Relaxed crystal structures

KCuNb2S4 (P3m1), relaxed in r2SCAN:
{"group": "P3m1", "cell": {"a": 3.435, "c": 14.255}, "sites": [["K", "1a", 0, 0, 0], ["S", "1c", "2/3", "1/3", 0.1667], ["Nb", "1b", "1/3", "2/3", 0.2742], ["S", "1c", "2/3", "1/3", 0.3863], ["Cu", "1b", "1/3", "2/3", 0.473], ["S", "1b", "1/3", "2/3", 0.6262], ["Nb", "1c", "2/3", "1/3", 0.7333], ["S", "1b", "1/3", "2/3", 0.841]]}

CuNbMoS4 (Pm), relaxed in r2SCAN:
{"group": "Pm", "cell": {"a": 5.694, "b": 3.297, "c": 6.827, "beta": 106.52}, "sites": [["Nb", "1a", 0, 0, 0], ["Mo", "1b", 0.5005, 0.5, 0.0004], ["S", "1a", 0.4245, 0, 0.2371], ["S", "1a", 0.2582, 0, 0.7672], ["S", "1b", 0.9057, 0.5, 0.2448], ["S", "1b", 0.748, 0.5, 0.7626], ["Cu", "1a", 0.1539, 0, 0.433]]}

CuNbMoS4 (Pmm2), relaxed in r2SCAN:
{"group": "Pmm2", "cell": {"a": 3.276, "b": 7.259, "c": 5.686}, "sites": [["Nb", "1a", 0, 0, 0], ["Mo", "1c", 0.5, 0, 0.5163], ["S", "2g", 0, 0.2068, 0.3449], ["S", "2h", 0.5, 0.2188, 0.8356], ["Cu", "1b", 0, 0.5, 0.3741]]}

LiCuNb2S4 (R-3m), relaxed in r2SCAN:
{"group": "R-3m", "cell": {"a": 3.364, "c": 41.438}, "sites": [["Li", "3a", 0, 0, 0], ["Cu", "3b", 0, 0, 0.5], ["Nb", "6c", 0, 0, 0.0778], ["S", "6c", 0, 0, 0.3731], ["S", "6c", 0, 0, 0.4484]]}

NaCuNb2S4 (R-3m), relaxed in BEEF-vdW:
{"group": "R-3m", "cell": {"a": 3.402, "c": 43.784}, "sites": [["Na", "3a", 0, 0, 0], ["Cu", "3b", 0, 0, 0.5], ["Nb", "6c", 0, 0, 0.0818], ["S", "6c", 0, 0, 0.3792], ["S", "6c", 0, 0, 0.4503]]}

LiCuTa2S4 (R-3m), relaxed in r2SCAN:
{"group": "R-3m", "cell": {"a": 3.34, "c": 41.519}, "sites": [["Li", "3a", 0, 0, 0], ["Cu", "3b", 0, 0, 0.5], ["Ta", "6c", 0, 0, 0.0779], ["S", "6c", 0, 0, 0.3732], ["S", "6c", 0, 0, 0.4484]]}

LiCuTa2S4 (R-3m), relaxed in BEEF-vdW:
{"group": "R-3m", "cell": {"a": 3.353, "c": 41.833}, "sites": [["Li", "3a", 0, 0, 0], ["Cu", "3b", 0, 0, 0.5], ["Ta", "6c", 0, 0, 0.0774], ["S", "6c", 0, 0, 0.3727], ["S", "6c", 0, 0, 0.4478]]}

LiCuNb2S4 (R-3m), relaxed in r2SCAN:
{"group": "R-3m", "cell": {"a": 3.394, "c": 37.79}, "sites": [["Cu", "3a", 0, 0, 0], ["Li", "3b", 0, 0, 0.5], ["Nb", "6c", 0, 0, 0.0813], ["S", "6c", 0, 0, 0.7065], ["S", "6c", 0, 0, 0.7896]]}
